Orthorhombic Lu2NO from first principles

Lu2NO was built from Sc2NO (R-3m; itself a constructed crystal) by replacing Sc by Lu, then rearranging the N and O atoms into a pattern of space group Imma.

How was it computed?
VASP relaxed the cell in r2SCAN, with PBE PAW potentials (N, O, Lu), a 520 eV cutoff, Gaussian smearing of 0.1 eV. A copy was also relaxed with PBEsol (GPAW) and the machine-learned potential SevenNet-l3i5.

Computing times, on virtual CPUs of a shared Intel Xeon server
Method | k-points | One run
r2SCAN (VASP) | 7×7×7 | not given
PBEsol (GPAW) | 7×7×7 | 17 min on 8 CPUs
SevenNet-l3i5 | n/a | under 1 s on 1 CPU
One run is the wall time to compute the 16-atom cell from scratch, at fixed geometry with those k-points, plus any analysis of its bands, orbitals and charges, which differs between methods.

The density of states is a broadened average over interpolated bands, and can be 20% or more from the value at the Fermi level itself. The k-mesh alone can make changes of about 3% in the density of states, so its trend here is hardly resolved.

Where are the atoms?
{"space_group": "Imma (No. 74)", "abc_angstrom": [6.652, 9.419, 6.659], "angles": [90, 90, 90], "sites": [["N", "4d", 0.25, 0.25, 0.75], ["N", "4b", 0, 0, 0.5], ["O", "4a", 0, 0, 0], ["O", "4c", 0.25, 0.25, 0.25], ["Lu", "4e", 0, 0.25, 0.5066], ["Lu", "4e", 0, 0.75, 0.0078], ["Lu", "8g", 0.25, 0.0035, 0.75]]}

What does the calculation predict?
Formation energy (eV/atom): r2SCAN gives −2.599, PBEsol gives −2.450, SevenNet-l3i5 gives −2.440
Volume per atom (Å³): r2SCAN gives 13.04, PBEsol gives 12.72, SevenNet-l3i5 gives 12.95
Bulk modulus (GPa): SevenNet-l3i5 gives 176
Density of states within 0.4 eV of E_F (states/eV per atom): r2SCAN gives 0.22, PBEsol gives 0.22

It has no band gap in r2SCAN, and the states at the Fermi level are mainly Lu d.

What is known of its stability?
At 0 K, SevenNet-l3i5 finds no imaginary vibration at the zone centre. In r2SCAN another ordering, of space group R-3m, lies 16 meV/atom lower.